Relaxed surfaces of Sc5Ge4 (Pnma)

Miller indices refer to the conventional cell with roughly a = 7.1 Å, b = 13.6 Å, c = 7.2 Å. A slab's termination, or an adsorbate's site, needn't be the most stable one. Unless it was free, the lattice is the bulk crystal's, which may come from another functional.

A (010) slab (16 Ge and 20 Sc atoms), relaxed in PBEsol:
36
Lattice="7.005 0 0 0 7.1993 0 0 0 27.435" pbc="T T F"
Ge 5.747 0.012 7.54
Ge 2.244 3.588 7.54
Sc 3.477 1.295 8.366
Sc 6.979 2.305 8.366
Sc 4.474 4.912 8.383
Sc 0.971 5.887 8.383
Ge 6.597 4.473 10.239
Ge 3.094 6.326 10.239
Sc 5.705 0.006 10.324
Sc 2.203 3.593 10.324
Ge 1.315 0.971 10.356
Ge 4.818 2.629 10.356
Sc 4.517 4.828 12.047
Sc 1.014 5.971 12.047
Sc 3.442 1.296 12.391
Sc 6.944 2.303 12.391
Ge 2.135 3.849 13.165
Ge 5.637 6.95 13.165
Ge 1.368 0.25 14.27
Ge 4.87 3.35 14.27
Sc 0.061 4.896 15.044
Sc 3.563 5.903 15.044
Sc 5.991 1.228 15.388
Sc 2.488 2.372 15.388
Sc 4.802 3.606 17.111
Ge 2.187 4.57 17.079
Ge 5.69 6.229 17.079
Sc 1.3 7.193 17.111
Ge 3.911 0.874 17.196
Ge 0.408 2.726 17.196
Sc 6.034 1.313 19.052
Sc 2.531 2.287 19.052
Sc 0.026 4.895 19.069
Sc 3.528 5.904 19.069
Ge 4.761 3.611 19.895
Ge 1.258 7.188 19.895

A (101) slab (48 Ge and 60 Sc atoms), relaxed in PBEsol:
108
Lattice="10.0449 0 0 0 13.6387 0 0 0 30.5864" pbc="T T F"
Ge 1.909 3.41 7.723
Ge 7.744 3.41 8.522
Ge 5.063 3.41 8.631
Sc 9.904 1.772 8.726
Sc 9.904 5.048 8.726
Sc 3.247 1.276 8.885
Sc 3.247 5.543 8.885
Ge 5.646 7.547 8.916
Ge 5.646 12.911 8.916
Sc 8.323 7.876 9.028
Sc 8.323 12.582 9.028
Ge 1.078 7.47 9.089
Sc 5.895 10.229 9.12
Ge 1.078 12.988 9.089
Sc 0.884 10.229 9.174
Sc 3.403 8.433 10.148
Sc 3.403 12.025 10.148
Sc 6.427 1.601 10.192
Ge 1.511 3.41 10.214
Sc 6.427 5.218 10.192
Ge 8.347 10.229 10.343
Ge 8.774 0.619 11.137
Ge 8.774 6.201 11.137
Sc 4.022 3.41 11.267
Sc 8.955 3.41 11.251
Ge 4.102 0.562 11.512
Ge 4.102 6.257 11.512
Sc 0.079 8.485 11.735
Sc 0.079 11.973 11.735
Sc 6.602 8.142 11.8
Ge 2.155 10.229 11.804
Ge 4.772 10.229 11.815
Sc 6.602 12.316 11.8
Sc 1.473 1.333 12.049
Sc 1.473 5.486 12.049
Ge 6.551 3.41 12.461
Ge 8.393 10.229 13.047
Sc 3.449 8.143 13.587
Sc 3.449 12.315 13.587
Ge 0.132 3.41 13.716
Ge 2.757 3.41 13.704
Sc 8.303 1.364 13.781
Sc 4.848 1.686 13.794
Sc 4.848 5.133 13.794
Sc 8.303 5.455 13.781
Ge 0.807 7.388 14.067
Ge 0.807 13.071 14.067
Sc 0.941 10.229 14.274
Sc 5.988 10.229 14.277
Ge 6.194 7.376 14.451
Ge 6.194 13.082 14.451
Ge 6.628 3.41 15.136
Sc 8.52 8.468 15.131
Sc 8.52 11.99 15.131
Sc 1.525 1.649 15.456
Sc 1.525 5.171 15.456
Ge 3.417 10.229 15.45
Ge 3.851 0.557 16.135
Ge 3.851 6.263 16.135
Sc 4.057 3.41 16.31
Sc 9.104 3.41 16.313
Ge 9.238 0.568 16.519
Ge 9.238 6.251 16.519
Sc 1.742 8.183 16.805
Sc 5.197 8.505 16.792
Sc 5.197 11.953 16.792
Sc 1.742 12.275 16.805
Ge 7.288 10.229 16.882
Ge 9.913 10.229 16.87
Sc 6.596 1.324 17
Sc 6.596 5.496 17
Ge 1.652 3.41 17.539
Ge 3.494 10.229 18.125
Sc 8.572 8.152 18.537
Sc 8.572 12.306 18.537
Sc 3.443 1.322 18.786
Ge 5.273 3.41 18.772
Ge 7.89 3.41 18.783
Sc 3.443 5.497 18.786
Sc 9.966 1.666 18.852
Sc 9.966 5.153 18.852
Ge 5.943 7.381 19.075
Ge 5.943 13.077 19.075
Sc 1.09 10.229 19.335
Sc 6.023 10.229 19.32
Ge 1.271 7.438 19.449
Ge 1.271 13.02 19.449
Ge 1.698 3.41 20.244
Sc 6.642 1.614 20.439
Sc 6.642 5.206 20.439
Sc 3.618 8.42 20.395
Ge 8.534 10.229 20.372
Sc 3.618 12.038 20.395
Sc 9.161 3.41 21.412
Ge 8.967 0.65 21.498
Sc 4.15 3.41 21.466
Ge 8.967 6.169 21.498
Sc 1.721 1.057 21.559
Sc 1.721 5.763 21.559
Ge 4.399 0.728 21.671
Ge 4.399 6.091 21.671
Sc 6.798 8.096 21.701
Sc 6.798 12.362 21.701
Sc 0.141 8.591 21.861
Sc 0.141 11.867 21.861
Ge 4.982 10.229 21.955
Ge 2.301 10.229 22.064
Ge 8.135 10.229 22.863

A (100) slab (32 Ge and 40 Sc atoms), relaxed in PBEsol with the first 32 atoms held:
72
Lattice="7.1993 0 0 0 13.6387 0 0 0 29.6513" pbc="T T F"
Ge 2.771 3.41 11.694
Sc 5.991 8.502 12.351
Sc 5.991 11.956 12.351
Sc 7.197 3.41 12.632
Ge 1.033 10.229 12.609
Ge 0.263 0.552 12.68
Ge 0.263 6.267 12.68
Ge 4.632 3.41 13.54
Ge 3.862 7.371 13.469
Sc 3.597 10.229 13.516
Ge 3.862 13.087 13.469
Sc 2.391 1.682 13.798
Sc 2.391 5.137 13.798
Ge 6.37 10.229 14.455
Sc 1.287 8.132 14.766
Sc 1.287 12.326 14.766
Sc 5.912 1.312 14.886
Sc 5.912 5.507 14.886
Ge 0.829 3.41 15.196
Sc 4.808 8.502 15.853
Sc 4.808 11.956 15.853
Sc 3.602 3.41 16.135
Ge 2.567 10.229 16.112
Ge 3.337 0.552 16.183
Ge 3.337 6.267 16.183
Ge 6.167 3.41 17.042
Ge 6.937 7.371 16.971
Sc 0.003 10.229 17.019
Ge 6.937 13.087 16.971
Sc 1.208 1.682 17.301
Sc 1.208 5.137 17.301
Ge 4.429 10.229 17.957
Ge 6.795 10.229 7.465
Sc 1.393 8.073 8.194
Sc 1.393 12.385 8.194
Sc 4.897 8.468 8.813
Sc 4.897 11.99 8.813
Ge 3.303 0.535 9.071
Sc 3.755 3.41 9.075
Ge 3.303 6.284 9.071
Ge 2.691 10.229 9.166
Ge 6.231 3.41 10.084
Ge 6.949 7.361 10.139
Sc 0.03 10.229 10.05
Ge 6.949 13.097 10.139
Sc 1.209 1.72 10.256
Sc 1.209 5.099 10.256
Ge 4.483 10.229 10.925
Sc 2.351 8.113 11.31
Sc 2.351 12.345 11.31
Sc 4.878 1.323 11.351
Sc 4.878 5.496 11.351
Sc 4.849 1.293 18.341
Sc 4.849 5.526 18.341
Sc 2.321 8.142 18.3
Sc 2.321 12.316 18.3
Ge 2.716 3.41 18.726
Sc 5.99 8.54 19.396
Sc 5.99 11.918 19.396
Ge 0.25 0.541 19.512
Ge 0.25 6.278 19.512
Sc 7.169 3.41 19.601
Ge 0.969 10.229 19.567
Ge 4.508 3.41 20.486
Ge 3.896 7.355 20.58
Sc 3.445 10.229 20.576
Ge 3.896 13.103 20.58
Sc 2.302 1.648 20.838
Sc 2.302 5.171 20.838
Sc 5.806 1.253 21.458
Sc 5.806 5.566 21.458
Ge 0.405 3.41 22.186

A (001) slab (32 Ge and 40 Sc atoms), relaxed in PBEsol:
72
Lattice="7.005 0 0 0 13.6387 0 0 0 28.2731" pbc="T T F"
Sc 0.81 1.509 7.733
Sc 0.81 5.31 7.733
Sc 3.98 8.149 7.769
Ge 5.763 10.229 7.774
Sc 3.98 12.309 7.769
Ge 2.715 3.41 7.935
Ge 5.436 0.745 8.537
Ge 5.436 6.074 8.537
Sc 1.465 10.229 8.644
Sc 5.348 3.41 8.672
Ge 1.683 7.488 8.856
Ge 1.683 12.97 8.856
Ge 4.097 10.229 9.649
Ge 1.035 3.41 9.768
Sc 6.259 8.371 9.892
Sc 6.259 12.087 9.892
Sc 3.216 1.394 10.063
Sc 3.216 5.426 10.063
Sc 6.691 1.43 11.118
Sc 6.691 5.39 11.118
Sc 2.694 8.448 11.17
Sc 2.694 12.01 11.17
Ge 4.585 3.41 11.338
Ge 0.587 10.229 11.396
Ge 5.056 7.409 12.119
Ge 5.056 13.049 12.119
Sc 5.033 10.229 12.341
Sc 1.999 3.41 12.379
Ge 1.929 0.576 12.532
Ge 1.929 6.243 12.532
Ge 6.424 3.41 13.229
Ge 2.407 10.229 13.334
Sc 4.315 1.605 13.528
Sc 4.315 5.214 13.528
Sc 0.258 8.211 13.613
Sc 0.258 12.247 13.613
Sc 0.813 1.605 14.745
Sc 0.813 5.214 14.745
Sc 3.76 8.211 14.66
Sc 3.76 12.247 14.66
Ge 5.91 10.229 14.939
Ge 2.922 3.41 15.045
Ge 5.432 0.576 15.742
Ge 5.432 6.243 15.742
Sc 5.502 3.41 15.894
Sc 1.531 10.229 15.932
Ge 1.553 7.409 16.155
Ge 1.553 13.049 16.155
Ge 1.082 3.41 16.935
Ge 4.09 10.229 16.877
Sc 6.196 8.448 17.103
Sc 6.196 12.01 17.103
Sc 3.188 1.43 17.155
Sc 3.188 5.39 17.155
Sc 6.718 1.394 18.21
Sc 6.718 5.426 18.21
Sc 2.756 8.371 18.381
Sc 2.756 12.087 18.381
Ge 4.537 3.41 18.505
Ge 0.594 10.229 18.624
Ge 5.186 7.488 19.418
Ge 5.186 12.97 19.418
Sc 1.845 3.41 19.602
Sc 4.967 10.229 19.629
Ge 1.934 0.745 19.736
Ge 1.934 6.074 19.736
Ge 6.217 3.41 20.338
Sc 4.312 1.509 20.54
Sc 4.312 5.31 20.54
Sc 0.478 8.149 20.504
Ge 2.26 10.229 20.499
Sc 0.478 12.309 20.504
